Relaxed crystal structures

NaBa12Ag6 (Im-3), relaxed in r2SCAN:
{"group": "Im-3", "cell": {"a": 12.111}, "sites": [["Na", "2a", 0, 0, 0], ["Ba", "24g", 0, 0.1827, 0.3123], ["Ag", "12e", 0.1174, 0, 0.5]]}

NaAg2Te2 (P-3m1), relaxed in r2SCAN:
{"group": "P-3m1", "cell": {"a": 4.453, "c": 7.968}, "sites": [["Na", "1a", 0, 0, 0], ["Ag", "2d", "1/3", "2/3", 0.6039], ["Te", "2d", "1/3", "2/3", 0.2475]]}

NaCa4Ag2Te6 (P-3m1), relaxed in r2SCAN:
{"group": "P-3m1", "cell": {"a": 4.489, "c": 22.99}, "sites": [["Na", "1a", 0, 0, 0], ["Te", "2d", "1/3", "2/3", 0.0864], ["Ca", "2d", "2/3", "1/3", 0.1631], ["Te", "2c", 0, 0, 0.2484], ["Ca", "2d", "1/3", "2/3", 0.3246], ["Te", "2d", "2/3", "1/3", 0.4099], ["Ag", "2d", "2/3", "1/3", 0.5334]]}

NaCa4Ag2Te6 (R-3m), relaxed in r2SCAN:
{"group": "R-3m", "cell": {"a": 4.521, "c": 67.75}, "sites": [["Na", "3a", 0, 0, 0], ["Te", "6c", 0, 0, 0.3624], ["Ca", "6c", 0, 0, 0.7215], ["Te", "6c", 0, 0, 0.0834], ["Ca", "6c", 0, 0, 0.4428], ["Te", "6c", 0, 0, 0.8034], ["Ag", "6c", 0, 0, 0.8455]]}

NaBa2Y3Ag3Te9 (Cmcm), relaxed in r2SCAN:
{"group": "Cmcm", "cell": {"a": 13.258, "b": 15.235, "c": 11.461}, "sites": [["Na", "4c", 0, 0.7725, 0.25], ["Ba", "8g", 0.3289, 0.754, 0.25], ["Y", "4a", 0, 0, 0], ["Y", "8e", 0.3334, 0, 0], ["Ag", "4c", 0, 0.4624, 0.25], ["Ag", "8g", 0.3254, 0.4728, 0.25], ["Te", "4c", 0, 0.0789, 0.25], ["Te", "8g", 0.3428, 0.0835, 0.25], ["Te", "8f", 0, 0.3606, 0.052], ["Te", "16h", 0.3337, 0.3629, 0.0541]]}

NaBa2Y3Ag3Te9 (Cmcm), relaxed in PBEsol:
{"group": "Cmcm", "cell": {"a": 12.997, "b": 14.929, "c": 11.228}, "sites": [["Na", "4c", 0, 0.7764, 0.25], ["Ba", "8g", 0.3292, 0.7538, 0.25], ["Y", "4a", 0, 0, 0], ["Y", "8e", 0.3338, 0, 0], ["Ag", "4c", 0, 0.4592, 0.25], ["Ag", "8g", 0.3244, 0.4725, 0.25], ["Te", "4c", 0, 0.0795, 0.25], ["Te", "8g", 0.3451, 0.0848, 0.25], ["Te", "8f", 0, 0.357, 0.0492], ["Te", "16h", 0.3335, 0.3602, 0.0527]]}

NaSr2Y3Ag3Te9 (Pnma), relaxed in r2SCAN:
{"group": "Pnma", "cell": {"a": 11.452, "b": 13.063, "c": 14.928}, "sites": [["Na", "4c", 0.265, 0.25, 0.019], ["Sr", "8d", 0.2673, 0.5796, 0.0098], ["Y", "4c", 0.0155, 0.25, 0.2468], ["Y", "8d", 0.0141, 0.5835, 0.2474], ["Ag", "4c", 0.2395, 0.25, 0.7188], ["Ag", "8d", 0.2401, 0.578, 0.7242], ["Te", "4c", 0.2636, 0.25, 0.3381], ["Te", "8d", 0.2632, 0.5886, 0.3404], ["Te", "4c", 0.0444, 0.25, 0.6101], ["Te", "8d", 0.0439, 0.5832, 0.6123], ["Te", "4c", 0.4289, 0.25, 0.6055], ["Te", "8d", 0.429, 0.5823, 0.6078]]}

SrYAgTe3 (Pnma), relaxed in r2SCAN:
{"group": "Pnma", "cell": {"a": 11.485, "b": 4.43, "c": 14.772}, "sites": [["Ag", "4c", 0.2398, 0.25, 0.7232], ["Sr", "4c", 0.2687, 0.25, 0.0097], ["Y", "4c", 0.0173, 0.25, 0.2464], ["Te", "4c", 0.0424, 0.25, 0.6119], ["Te", "4c", 0.265, 0.25, 0.3396], ["Te", "4c", 0.4275, 0.25, 0.6058]]}

Na2Ag3MgTe4 (P-3m1), relaxed in r2SCAN:
{"group": "P-3m1", "cell": {"a": 9.022, "c": 7.892}, "sites": [["Na", "1a", 0, 0, 0], ["Na", "3e", 0.5, 0, 0], ["Mg", "2d", "2/3", "1/3", 0.6182], ["Ag", "6i", 0.1636, 0.3272, 0.6066], ["Te", "2d", "2/3", "1/3", 0.261], ["Te", "6i", 0.1674, 0.3348, 0.2428]]}

Na4Li3Ag2Mg3Te8 (P1), relaxed in r2SCAN:
{"group": "P1", "cell": {"a": 9.085, "b": 9.157, "c": 7.741, "alpha": 90.29, "beta": 90.16, "gamma": 119.88}, "sites": [["Na", "1a", 0, 0, 0], ["Na", "1a", 0.5123, -0.0004, 0.0022], ["Na", "1a", 0.0006, 0.4888, 0.0013], ["Na", "1a", 0.5029, 0.4975, 0.0074], ["Ag", "1a", 0.6729, 0.327, 0.6072], ["Li", "1a", 0.1678, 0.3361, 0.6168], ["Mg", "1a", 0.6685, 0.8323, 0.6185], ["Mg", "1a", 0.1702, 0.8259, 0.6238], ["Ag", "1a", 0.3388, 0.6608, 0.3755], ["Li", "1a", 0.8284, 0.652, 0.3727], ["Mg", "1a", 0.3451, 0.1724, 0.3722], ["Li", "1a", 0.835, 0.1694, 0.3787], ["Te", "1a", 0.6711, 0.3301, 0.2399], ["Te", "1a", 0.1678, 0.3273, 0.2531], ["Te", "1a", 0.676, 0.833, 0.2572], ["Te", "1a", 0.1683, 0.833, 0.2584], ["Te", "1a", 0.3372, 0.6631, 0.7544], ["Te", "1a", 0.8354, 0.663, 0.7437], ["Te", "1a", 0.333, 0.1618, 0.7386], ["Te", "1a", 0.8384, 0.162, 0.7431]]}

Na3Li4SrAg2Mg2Te8 (C2/m), relaxed in r2SCAN:
{"group": "C2/m", "cell": {"a": 15.712, "b": 9.226, "c": 7.751, "beta": 89.07}, "sites": [["Sr", "2a", 0, 0, 0], ["Na", "2b", 0, 0.5, 0], ["Na", "4e", 0.25, 0.25, 0], ["Ag", "4i", 0.1645, 0, 0.6229], ["Mg", "4i", 0.6685, 0, 0.6199], ["Li", "8j", 0.4141, 0.2547, 0.6207], ["Te", "4i", 0.1676, 0, 0.2484], ["Te", "4i", 0.6651, 0, 0.2599], ["Te", "8j", 0.418, 0.2456, 0.2562]]}

Na3Li4SrAg2Mg2Te8 (C2), relaxed in r2SCAN:
{"group": "C2", "cell": {"a": 15.828, "b": 9.161, "c": 7.746, "beta": 90.1}, "sites": [["Sr", "2a", 0, 0.0034, 0], ["Na", "2a", 0, 0.4921, 0], ["Na", "4c", 0.2484, 0.2482, -0.0153], ["Li", "4c", 0.1654, 0.002, 0.6204], ["Mg", "4c", 0.6654, -0.0016, 0.6202], ["Ag", "4c", 0.4189, 0.2526, 0.619], ["Li", "4c", 0.4182, 0.7502, 0.6236], ["Te", "4c", 0.168, 0.0036, 0.2558], ["Te", "4c", 0.6671, -0.003, 0.2602], ["Te", "4c", 0.4137, 0.2485, 0.2463], ["Te", "4c", 0.4166, 0.7504, 0.2581]]}

Na3Li4SrAg2Mg2Te8 (Pm), relaxed in r2SCAN:
{"group": "Pm", "cell": {"a": 11.561, "b": 4.381, "c": 11.438, "beta": 94.61}, "sites": [["Sr", "1a", 0.2333, 0, 0.3158], ["Na", "1b", 0.2966, 0.5, 0.8066], ["Na", "1b", 0.7101, 0.5, 0.7202], ["Na", "1a", 0.8164, 0, 0.1831], ["Li", "1a", 0.0317, 0, 0.5961], ["Li", "1b", 0.4585, 0.5, 0.092], ["Ag", "1b", 0.9521, 0.5, 0.395], ["Ag", "1a", 0.5494, 0, 0.9244], ["Li", "1a", 0.0997, 0, 0.0179], ["Li", "1b", 0.4044, 0.5, 0.559], ["Mg", "1b", 0.908, 0.5, 0.95], ["Mg", "1a", 0.578, 0, 0.4461], ["Te", "1a", 0.5033, 0, 0.6738], ["Te", "1b", 0.044, 0.5, 0.1669], ["Te", "1b", 0.4682, 0.5, 0.3318], ["Te", "1a", 0.9488, 0, 0.8167], ["Te", "1a", 0.3294, 0, 0.0123], ["Te", "1b", 0.1665, 0.5, 0.5348], ["Te", "1b", 0.6802, 0.5, 1.0104], ["Te", "1a", 0.8182, 0, 0.4506]]}

Na4Li3Ag2Mg3Te8 (P3m1), relaxed in r2SCAN:
{"group": "P3m1", "cell": {"a": 9.11, "c": 7.777}, "sites": [["Na", "1a", 0, 0, 0.005], ["Na", "3d", 0.5024, 0.4976, 0.0173], ["Ag", "1c", "2/3", "1/3", 0.6008], ["Mg", "3d", 0.1659, 0.8341, 0.6196], ["Ag", "1b", "1/3", "2/3", 0.3529], ["Li", "3d", 0.826, 0.174, 0.3767], ["Te", "1c", "2/3", "1/3", 0.2422], ["Te", "3d", 0.1626, 0.8374, 0.2607], ["Te", "1b", "1/3", "2/3", 0.7536], ["Te", "3d", 0.8334, 0.1666, 0.7468]]}

Na4Li3Ag2Mg3Te8 (P1), relaxed in r2SCAN:
{"group": "P1", "cell": {"a": 18.062, "b": 9.242, "c": 7.786, "alpha": 91.47, "beta": 89.69, "gamma": 119.17}, "sites": [["Na", "1a", 0, 0, 0.005], ["Na", "1a", 0.5057, 0.0375, 0.0032], ["Na", "1a", 0.2719, 0.5846, 0.9862], ["Na", "1a", 0.7474, 0.5162, 0.018], ["Na", "1a", 0.2445, 0.0163, 0.0213], ["Na", "1a", 0.7468, 0.0157, 0.0154], ["Na", "1a", 0.508, 0.5417, -0.0012], ["Na", "1a", 0.9848, 0.5102, -0.009], ["Ag", "1a", 0.3292, 0.3628, 0.6103], ["Ag", "1a", 0.8305, 0.3499, 0.5909], ["Ag", "1a", 0.1718, 0.6687, 0.3543], ["Ag", "1a", 0.6695, 0.6992, 0.347], ["Mg", "1a", 0.0737, 0.8249, 0.62], ["Mg", "1a", 0.5862, 0.8654, 0.6035], ["Mg", "1a", 0.0938, 0.3432, 0.6223], ["Mg", "1a", 0.5845, 0.364, 0.6106], ["Mg", "1a", 0.3357, 0.8726, 0.6153], ["Mg", "1a", 0.8373, 0.8572, 0.6093], ["Li", "1a", 0.4143, 0.201, 0.3832], ["Li", "1a", 0.889, 0.1665, 0.375], ["Li", "1a", 0.4128, 0.6974, 0.366], ["Li", "1a", 0.907, 0.6567, 0.3634], ["Li", "1a", 0.1696, 0.1159, 0.409], ["Li", "1a", 0.6674, 0.1939, 0.3536], ["Te", "1a", 0.2991, 0.3675, 0.2504], ["Te", "1a", 0.8301, 0.3447, 0.228], ["Te", "1a", 0.0763, 0.8171, 0.2602], ["Te", "1a", 0.5763, 0.8564, 0.2472], ["Te", "1a", 0.1335, 0.3464, 0.2577], ["Te", "1a", 0.5745, 0.3584, 0.2532], ["Te", "1a", 0.3402, 0.8842, 0.2577], ["Te", "1a", 0.8418, 0.8579, 0.2514], ["Te", "1a", 0.1671, 0.6781, 0.7477], ["Te", "1a", 0.6694, 0.6986, 0.7414], ["Te", "1a", 0.4164, 0.2035, 0.7437], ["Te", "1a", 0.9247, 0.1925, 0.7251], ["Te", "1a", 0.4193, 0.7034, 0.7316], ["Te", "1a", 0.9107, 0.6791, 0.7419], ["Te", "1a", 0.1639, 0.1596, 0.7544], ["Te", "1a", 0.6645, 0.1919, 0.733]]}
